Relaxed surfaces of AsInTe3 (R3m)

Miller indices refer to the conventional cell with roughly a = 4.1 Å, c = 30.4 Å. A slab's termination, or an adsorbate's site, needn't be the most stable one. Unless it was free, the lattice is the bulk crystal's, which may come from another functional.

A (11-20) slab (4 As, 4 In and 12 Te atoms), relaxed in RPBE with the first 10 atoms held:
20
Lattice="7.2186 0 0 2.4062 9.8797 0 0 0 20.5915" pbc="T T F"
Te 1.203 1.447 9.254
Te 6.015 4.386 9.254
In 3.609 5.987 9.254
Te 8.422 7.954 9.254
As 6.015 9.799 9.254
Te 4.812 1.447 11.338
Te 2.406 4.386 11.338
In 7.219 5.987 11.338
Te 4.812 7.954 11.338
As 2.406 9.799 11.338
Te 2.399 4.912 6.636
Te 4.989 7.898 7.212
Te 4.815 1.398 7.268
In 7.214 6.079 7.264
As 9.426 9.843 7.505
As 5.817 9.843 13.086
Te 1.205 1.398 13.323
In 3.604 6.079 13.327
Te 8.598 7.898 13.38
Te 6.009 4.912 13.955

A (11-20) slab (4 As, 4 In and 12 Te atoms), relaxed in RPBE with the first 10 atoms held:
20
Lattice="7.2186 0 0 2.4062 9.8797 0 0 0 20.5915" pbc="T T F"
Te 2.399 4.912 5.386
Te 4.815 1.398 6.018
In 7.214 6.079 6.014
Te 4.989 7.898 5.962
As 9.426 9.843 6.255
Te 1.203 1.447 8.004
Te 6.015 4.386 8.004
In 3.609 5.987 8.004
Te 8.422 7.954 8.004
As 6.015 9.799 8.004
Te 2.425 4.249 10.105
Te 5.105 7.832 10.257
Te 4.973 1.256 10.603
In 7.078 5.491 10.708
As 2.356 9.518 10.758
In 3.665 5.944 12.055
As 5.891 9.606 12.182
Te 1.308 1.164 12.525
Te 8.628 7.629 12.552
Te 5.855 4.687 13.197

A (11-20) slab with H added as an adsorbate (4 As, 1 H, 4 In and 12 Te atoms), relaxed in RPBE with the first 10 atoms held:
21
Lattice="7.2186 0 0 2.4062 9.8797 0 0 0 20.5915" pbc="T T F"
Te 2.399 4.912 5.386
Te 4.815 1.398 6.018
In 7.214 6.079 6.014
Te 4.989 7.898 5.962
As 9.426 9.843 6.255
Te 1.203 1.447 8.004
Te 6.015 4.386 8.004
In 3.609 5.987 8.004
Te 8.422 7.954 8.004
As 6.015 9.799 8.004
As 7.238 0.154 10.286
Te 4.875 1.509 10.347
Te 2.464 4.672 10.415
In 6.947 5.498 10.53
Te 5.048 7.935 10.457
As 5.983 9.829 12.135
Te 1.283 1.27 12.382
In 3.825 6.146 12.542
Te 6.104 4.618 13.063
Te 2.384 7.616 14.417
H 1.919 6.167 15.131
